Relaxed surfaces of Sc2S3 (Fddd)

Miller indices refer to the conventional cell with roughly a = 10.4 Å, b = 7.4 Å, c = 22.0 Å. A slab's termination, or an adsorbate's site, needn't be the most stable one. Unless it was free, the lattice is the bulk crystal's, which may come from another functional.

A (100) slab (24 S and 16 Sc atoms), relaxed in r2SCAN+rVV10:
40
Lattice="7.3731 0 0 -3.6865 11.0149 0 0 0 22.7534" pbc="T T F"
S 2.63 1.028 7.158
S 2.9 4.48 7.158
S 6.542 1.024 7.5
S -1.013 4.484 7.5
S -1.055 8.251 7.465
S 2.899 8.272 7.465
Sc 4.557 6.42 7.581
Sc -2.713 10.102 7.581
Sc 4.501 2.654 7.667
Sc 1.029 2.854 7.667
Sc 2.746 8.224 9.962
Sc -0.903 8.299 9.962
Sc 6.459 0.906 10.083
S 4.657 2.743 10.138
S 0.872 2.765 10.138
Sc -0.929 4.601 10.083
S 0.871 6.461 10.115
S 4.645 6.455 10.051
S -2.802 10.068 10.051
S 0.972 10.062 10.115
S 6.401 0.953 12.639
S -0.871 4.554 12.639
S -0.872 8.25 12.616
S 2.716 8.272 12.616
S 2.802 0.947 12.702
S 2.728 4.56 12.702
Sc 0.929 6.413 12.671
Sc 0.914 10.109 12.671
Sc 0.903 2.716 12.792
Sc 4.627 2.791 12.792
Sc -1.029 8.161 15.087
Sc 2.872 8.361 15.087
Sc 2.713 0.913 15.173
Sc 2.816 4.595 15.173
S 4.474 2.743 15.288
S 1.055 2.764 15.288
S 1.013 6.531 15.254
S 0.831 9.991 15.254
S 4.474 6.535 15.595
S -2.63 9.987 15.595

A (013) slab (48 S and 32 Sc atoms), relaxed in r2SCAN+rVV10:
80
Lattice="10.3675 0 0 0 15.6091 0 0 0 22.8528" pbc="T T F"
S 6.44 4.029 7.232
S 4.006 6.52 7.169
S 9.111 11.834 7.232
S 1.178 14.325 7.169
S 3.832 1.498 7.541
S 1.263 3.81 7.503
S 8.958 6.38 7.545
S 1.351 9.303 7.541
S 3.921 11.615 7.503
S 6.594 14.185 7.545
S 9.15 1.313 7.554
Sc 8.936 3.922 7.641
S 6.402 9.117 7.554
Sc 6.615 11.727 7.641
Sc 1.365 1.213 7.676
Sc 3.939 4.017 7.679
Sc 6.456 6.482 7.658
Sc 3.819 9.018 7.676
Sc 1.245 11.821 7.679
Sc 9.095 14.286 7.658
Sc 3.936 1.291 10.039
Sc 1.247 9.096 10.039
Sc 9.063 1.342 10.139
S 1.303 1.359 10.136
Sc 1.29 3.948 10.089
S 9.092 3.907 10.103
Sc 9.07 6.539 10.065
Sc 6.488 9.147 10.139
S 3.881 9.164 10.136
S 6.459 11.712 10.103
Sc 3.894 11.753 10.089
Sc 6.481 14.343 10.065
S 6.506 1.291 10.175
S 3.847 3.89 10.157
S 1.245 6.517 10.209
S 6.488 6.59 10.158
S 9.045 9.096 10.175
S 1.337 11.695 10.157
S 3.939 14.321 10.209
S 9.063 14.395 10.158
S 3.939 1.32 12.644
S 1.245 9.124 12.644
S 9.063 1.246 12.695
S 1.337 3.946 12.696
S 6.459 3.929 12.749
S 3.881 6.477 12.717
Sc 6.488 6.494 12.713
S 9.045 6.545 12.678
S 6.488 9.05 12.695
S 9.092 11.733 12.749
S 3.847 11.751 12.696
S 1.303 14.281 12.717
S 6.506 14.35 12.678
Sc 9.063 14.298 12.713
Sc 6.481 1.297 12.787
Sc 3.894 3.888 12.764
Sc 1.247 6.545 12.814
Sc 9.07 9.102 12.787
Sc 1.29 11.692 12.764
Sc 3.936 14.35 12.814
Sc 9.095 1.354 15.195
Sc 1.245 3.82 15.174
Sc 6.615 3.914 15.212
Sc 3.819 6.623 15.177
Sc 6.456 9.159 15.195
Sc 3.939 11.624 15.174
Sc 8.936 11.719 15.212
Sc 1.365 14.427 15.177
S 6.594 1.456 15.308
S 3.921 4.026 15.35
S 1.351 6.338 15.312
S 6.402 6.524 15.299
S 8.958 9.261 15.308
S 1.263 11.83 15.35
S 3.832 14.142 15.312
S 9.15 14.328 15.299
S 9.111 3.807 15.621
S 6.44 11.612 15.621
S 1.178 1.316 15.684
S 4.006 9.12 15.684

A (012) slab (48 S and 32 Sc atoms), relaxed in r2SCAN+rVV10:
80
Lattice="10.3675 0 0 5.1837 13.2548 0 0 0 26.7898" pbc="T T F"
S 4.12 0.274 7
S 8.833 0.561 7.489
Sc 6.356 0.318 7.771
S 11.686 11.189 7.972
S 6.436 11.294 8.026
Sc 9.103 11.399 8.102
Sc 14.172 11.426 8.176
S 8.982 8.908 8.582
S 6.32 6.299 8.653
S 3.956 8.897 8.655
Sc 6.526 8.825 8.761
S 11.765 6.272 9.136
Sc 3.881 6.386 9.237
S 3.926 3.894 9.292
S 9.077 3.851 9.54
Sc 11.809 3.88 9.656
Sc 6.402 4.064 9.704
Sc 9.046 1.337 9.909
S 6.468 1.494 9.998
S 1.251 1.31 10.051
Sc 6.491 12.007 10.522
S 9.034 11.906 10.572
S 14.299 11.987 10.569
Sc 9.105 9.363 11.03
S 6.481 9.482 11.143
S 11.688 9.4 11.184
Sc 3.889 9.485 11.183
Sc 11.67 6.878 11.6
S 9.117 6.879 11.727
S 3.886 6.966 11.673
Sc 9.081 4.321 12.071
S 11.645 4.302 12.087
S 6.52 4.295 12.156
S 9.059 1.807 12.48
S 3.88 1.743 12.649
Sc 6.473 1.714 12.574
Sc 1.29 1.78 12.581
S 6.52 12.539 13.065
Sc 9.081 12.473 13.104
S 11.621 12.494 13.201
S 9.113 9.915 13.589
Sc 11.654 9.935 13.686
S 14.215 9.869 13.725
S 11.671 7.41 14.141
Sc 3.894 7.374 14.208
Sc 9.078 7.439 14.216
S 6.493 7.347 14.309
S 9.032 4.858 14.634
Sc 6.47 4.833 14.719
S 3.906 4.851 14.702
S 1.298 2.187 15.117
S 6.434 2.275 15.063
Sc 3.881 2.275 15.19
Sc 6.478 12.924 15.606
S 14.254 12.926 15.646
S 9.047 13.008 15.606
Sc 11.63 13.045 15.759
S 6.436 10.421 16.22
S 11.701 10.502 16.218
Sc 14.243 10.401 16.268
S 3.933 7.843 16.739
S 9.083 7.659 16.792
Sc 6.505 7.816 16.881
Sc 9.149 5.089 17.086
Sc 3.743 5.274 17.134
S 6.474 5.303 17.249
S 11.625 5.26 17.498
Sc 1.302 2.768 17.553
S 3.787 2.881 17.654
Sc 9.025 0.329 18.029
S 1.228 0.256 18.135
S 9.231 2.854 18.137
S 6.569 0.246 18.208
Sc 6.563 10.982 18.614
Sc 11.632 11.01 18.687
S 14.298 11.114 18.764
S 9.049 11.22 18.818
Sc 9.195 8.835 19.019
S 6.718 8.593 19.3
S 11.431 8.879 19.79
